Relaxed surfaces of HfSnNi2 (Fm-3m)

Miller indices refer to the conventional cell with roughly a = 6.2 Å. A slab's termination, or an adsorbate's site, needn't be the most stable one. Unless it was free, the lattice is the bulk crystal's, which may come from another functional.

A (110) slab (4 Hf, 8 Ni and 4 Sn atoms), relaxed in RPBE:
16
Lattice="4.4822 0 0 0 6.3388 0 0 0 21.7233" pbc="T T F"
Sn 0 3.169 7.308
Hf 0 0 7.487
Ni 2.241 1.512 7.681
Ni 2.241 4.827 7.681
Ni 0 1.554 9.609
Ni 0 4.785 9.609
Hf 2.241 3.169 9.732
Sn 2.241 0 9.844
Sn 0 3.169 11.879
Hf 0 0 11.992
Ni 2.241 1.615 12.115
Ni 2.241 4.723 12.115
Ni 0 1.657 14.042
Ni 0 4.682 14.042
Hf 2.241 3.169 14.236
Sn 2.241 0 14.415

A (110) slab with C added as an adsorbate (1 C, 8 Hf, 16 Ni and 8 Sn atoms), relaxed in RPBE with the first 16 atoms held:
33
Lattice="4.4822 6.3388 0 -4.4822 6.3388 0 0 0 21.7233" pbc="T T F"
Sn 0 3.169 6.058
Sn 0 9.508 6.058
Hf 0 0 6.237
Hf 0 6.339 6.237
Ni -2.241 4.827 6.431
Ni 2.241 4.827 6.431
Ni -2.241 7.851 6.431
Ni 2.241 7.851 6.431
Ni 0 1.554 8.359
Ni 0 4.785 8.359
Ni 0 7.893 8.359
Ni 0 11.124 8.359
Hf -2.241 3.169 8.482
Hf 2.241 3.169 8.482
Sn -2.241 6.339 8.594
Sn 2.241 6.339 8.594
Sn 0.001 3.169 10.663
Hf 0 6.363 10.711
Sn 0 9.508 10.674
Hf 0 12.654 10.711
Ni -2.218 4.694 10.836
Ni 2.22 4.695 10.836
Ni -2.262 7.983 10.838
Ni 2.265 7.984 10.838
Ni -0.002 7.925 12.803
Ni -0.002 11.091 12.802
Ni -0.003 1.345 12.924
Ni -0.003 4.999 12.924
Hf -2.164 3.171 13.024
Hf 2.159 3.171 13.024
Sn -2.244 6.34 13.129
Sn 2.24 6.339 13.129
C -0.002 3.173 13.491
